Relaxed structures: Fddd RuGa2(001) on Pnma BaH2(001)

3 cells of RuGa2(001) on 2 of BaH2(001), with [310] along [1-10]; the film is strained by +1.1% and −4.5% in the plane and +1.5% along its normal. The learned potential PET-MAD placed the film on the substrate, for up to three pairs of terminations. DFT then relaxed up to 6 Å on each side of the interface, with the rest of the substrate held and the rest of the film rigid, and the same atoms of each slab alone.

The interface (20 Ba, 66 Ga, 40 H and 33 Ru atoms), relaxed in r2SCAN+rVV10:
159
Lattice="4.1273 6.7464 0 -4.1273 6.7464 0 0 0 56" pbc="T T F"
H -3.082 6.551 6.822
H 1.046 6.551 6.822
Ba -1.026 5.079 7.045
Ba 3.101 5.079 7.045
H -1.029 2.511 7.247
H -1.029 9.258 7.247
H 1.034 4.31 8.406
H 1.034 11.056 8.406
Ba 1.034 1.731 8.7
Ba 1.034 8.478 8.7
H -1.035 6.496 9.306
H 3.092 6.496 9.306
H -1.035 3.169 10.348
H -1.035 9.916 10.348
Ba -3.094 5.122 10.871
Ba 1.033 5.122 10.871
H -3.096 7.721 11.215
H 1.031 7.72 11.215
H -1.032 5.764 12.294
H 3.096 5.764 12.294
Ba -1.032 8.365 12.638
Ba 3.095 8.365 12.638
H 1.032 3.572 13.171
H 1.032 10.318 13.171
H -3.095 6.945 14.232
H 1.032 6.945 14.232
Ba -1.032 4.992 14.766
Ba -1.032 11.739 14.766
H -1.032 2.391 15.11
H -1.032 9.137 15.11
H 1.032 4.355 16.207
H 1.032 11.102 16.207
Ba 1.032 1.754 16.552
Ba 1.032 8.501 16.552
H -1.032 6.548 17.084
H 3.096 6.548 17.084
H -1.032 3.174 18.146
H -1.032 9.921 18.146
Ba -3.096 5.127 18.679
Ba 1.032 5.127 18.679
H -3.095 7.728 19.023
H 1.032 7.729 19.023
H -1.04 5.734 20.124
H 3.093 5.721 20.137
Ba 3.09 8.342 20.412
Ba -1.036 8.359 20.417
H 1.014 3.525 20.992
H 1.03 10.271 20.978
H -3.103 6.948 22.027
H 0.99 6.936 21.995
Ba -1.081 4.976 22.616
Ba 3.062 5.004 22.653
H -1.074 2.315 22.848
H -1.067 9.188 22.837
H 0.965 4.346 23.857
H 1.014 11.037 23.86
Ba 1.014 1.857 24.186
Ba 0.964 8.549 24.174
H -1.14 6.916 25.409
H -1.113 2.713 25.526
Ga -2.523 4.634 27.01
Ga 0.2 4.644 27.023
Ga -3.979 6.847 27.056
Ru -1.163 6.869 27.107
Ga 1.66 6.852 27.072
Ru -1.148 2.393 27.155
Ga -2.483 9.15 27.21
Ga 0.144 9.154 27.171
Ru -1.163 11.361 27.242
Ru -1.166 4.634 29.322
Ga 1.584 4.618 29.329
Ga -2.54 6.862 29.311
Ga 0.216 6.878 29.309
Ga 1.598 9.114 29.343
Ga 0.219 11.386 29.325
Ga 0.187 2.387 29.363
Ru 2.963 6.894 29.352
Ru -1.155 9.1 29.386
Ga -1.87 3.516 31.543
Ru 0.9 3.503 31.546
Ru -3.229 5.745 31.54
Ga -0.455 5.739 31.534
Ga 2.256 5.757 31.542
Ru 0.9 7.994 31.548
Ga -0.462 1.238 31.56
Ga -1.876 7.994 31.556
Ga -0.454 10.238 31.551
Ga -0.458 3.487 33.725
Ru 0.899 5.747 33.732
Ga -1.869 5.754 33.726
Ru -3.229 7.996 33.732
Ga -0.458 7.985 33.725
Ga 2.258 8.003 33.726
Ru 0.899 10.245 33.732
Ga -1.869 10.252 33.726
Ga -0.458 12.483 33.725
Ru -1.164 2.373 35.931
Ga -2.525 4.612 35.938
Ga 0.194 4.629 35.938
Ga -3.933 6.878 35.938
Ru -1.164 6.871 35.931
Ga 1.603 6.861 35.938
Ga -2.525 9.11 35.938
Ga 0.194 9.127 35.938
Ru -1.164 11.368 35.931
Ga 0.195 2.381 38.124
Ru -1.165 4.623 38.131
Ga 1.606 4.612 38.124
Ga -2.522 6.861 38.124
Ga 0.195 6.878 38.124
Ru 2.962 6.872 38.131
Ru -1.165 9.12 38.131
Ga 1.606 9.109 38.124
Ga 0.195 11.376 38.124
Ga -0.461 1.239 40.336
Ga -1.87 3.505 40.336
Ru 0.9 3.498 40.329
Ru -3.227 5.746 40.329
Ga -0.461 5.737 40.336
Ga 2.258 5.754 40.336
Ga -1.87 8.002 40.336
Ru 0.9 7.995 40.329
Ga -0.461 10.234 40.336
Ga -0.458 3.487 42.522
Ru 0.899 5.747 42.529
Ga -1.869 5.754 42.522
Ru -3.229 7.996 42.529
Ga -0.458 7.985 42.522
Ga 2.258 8.003 42.522
Ru 0.899 10.245 42.529
Ga -1.869 10.252 42.522
Ga -0.458 12.483 42.522
Ru -1.165 2.375 44.684
Ga -2.532 4.612 44.731
Ga 0.198 4.633 44.73
Ga -3.929 6.882 44.73
Ru -1.165 6.872 44.684
Ga 1.595 6.86 44.731
Ga -2.532 9.109 44.731
Ga 0.198 9.131 44.73
Ru -1.165 11.37 44.684
Ga 0.173 2.367 46.934
Ru -1.166 4.623 46.852
Ga 1.621 4.63 46.932
Ga -2.507 6.879 46.932
Ga 0.173 6.864 46.934
Ru 2.961 6.871 46.852
Ru -1.166 9.12 46.852
Ga 1.621 9.128 46.932
Ga 0.173 11.362 46.934
Ru 0.903 3.497 49.008
Ru -3.225 5.745 49.008
Ru 0.903 7.994 49.008
Ga -0.492 1.221 49.256
Ga -1.829 3.519 49.254
Ga -0.492 5.719 49.256
Ga 2.298 5.768 49.254
Ga -1.829 8.017 49.254
Ga -0.492 10.216 49.256

The strained slab of Fddd RuGa2(001) alone (66 Ga and 33 Ru atoms), relaxed in r2SCAN+rVV10:
99
Lattice="4.1273 6.7464 0 -4.1273 6.7464 0 0 0 35.84" pbc="T T F"
Ga -2.537 4.571 6.863
Ga 0.149 4.573 6.863
Ga -3.978 6.822 6.863
Ga 1.59 6.82 6.863
Ga -2.537 9.069 6.863
Ga 0.149 9.07 6.863
Ru -1.194 2.323 7.039
Ru -1.194 6.821 7.039
Ru -1.194 11.318 7.039
Ga 0.191 2.333 9.124
Ga 1.549 4.562 9.125
Ga -2.579 6.811 9.125
Ga 0.191 6.831 9.124
Ga 1.549 9.059 9.125
Ga 0.191 11.328 9.124
Ru -1.194 4.572 9.161
Ru 2.933 6.821 9.161
Ru -1.194 9.069 9.161
Ga -0.487 1.189 11.341
Ru 0.87 3.447 11.343
Ga -1.901 3.457 11.341
Ru -3.257 5.696 11.343
Ga -0.487 5.687 11.341
Ga 2.226 5.705 11.341
Ru 0.87 7.945 11.343
Ga -1.901 7.954 11.341
Ga -0.487 10.184 11.341
Ga -0.487 3.437 13.519
Ga -1.898 5.703 13.52
Ru 0.869 5.696 13.526
Ru -3.258 7.945 13.526
Ga -0.488 7.934 13.519
Ga 2.229 7.952 13.52
Ga -1.898 10.201 13.52
Ru 0.869 10.194 13.526
Ga -0.487 12.432 13.519
Ru -1.193 2.322 15.724
Ga -2.554 4.561 15.732
Ga 0.164 4.579 15.731
Ga -3.963 6.827 15.731
Ru -1.193 6.82 15.724
Ga 1.573 6.81 15.732
Ga -2.554 9.059 15.732
Ga 0.165 9.076 15.731
Ru -1.193 11.318 15.724
Ga 0.165 2.33 17.918
Ru -1.194 4.572 17.924
Ga 1.576 4.561 17.918
Ga -2.551 6.81 17.918
Ga 0.165 6.828 17.918
Ru 2.933 6.821 17.924
Ru -1.194 9.069 17.924
Ga 1.576 9.059 17.918
Ga 0.165 11.325 17.918
Ga -0.49 1.188 20.13
Ru 0.871 3.447 20.123
Ga -1.899 3.454 20.13
Ru -3.257 5.696 20.123
Ga -0.49 5.686 20.13
Ga 2.228 5.703 20.13
Ru 0.871 7.944 20.123
Ga -1.899 7.952 20.13
Ga -0.49 10.183 20.13
Ga -0.487 3.437 22.316
Ga -1.898 5.703 22.316
Ru 0.869 5.696 22.323
Ru -3.258 7.945 22.323
Ga -0.488 7.934 22.316
Ga 2.229 7.952 22.316
Ga -1.898 10.201 22.316
Ru 0.869 10.194 22.323
Ga -0.487 12.432 22.316
Ru -1.194 2.324 24.478
Ga -2.562 4.561 24.525
Ga 0.169 4.582 24.524
Ga -3.958 6.831 24.524
Ru -1.194 6.821 24.478
Ga 1.565 6.81 24.525
Ga -2.562 9.058 24.525
Ga 0.169 9.08 24.524
Ru -1.194 11.319 24.478
Ru -1.196 4.572 26.646
Ru 2.932 6.821 26.646
Ru -1.196 9.069 26.646
Ga 0.144 2.316 26.728
Ga 1.591 4.579 26.726
Ga -2.536 6.828 26.726
Ga 0.144 6.813 26.728
Ga 1.591 9.077 26.726
Ga 0.144 11.311 26.728
Ru 0.873 3.446 28.802
Ru -3.254 5.694 28.802
Ru 0.873 7.943 28.802
Ga -1.859 3.468 29.048
Ga 2.269 5.717 29.048
Ga -1.859 7.966 29.048
Ga -0.522 1.171 29.05
Ga -0.522 5.668 29.05
Ga -0.522 10.166 29.05
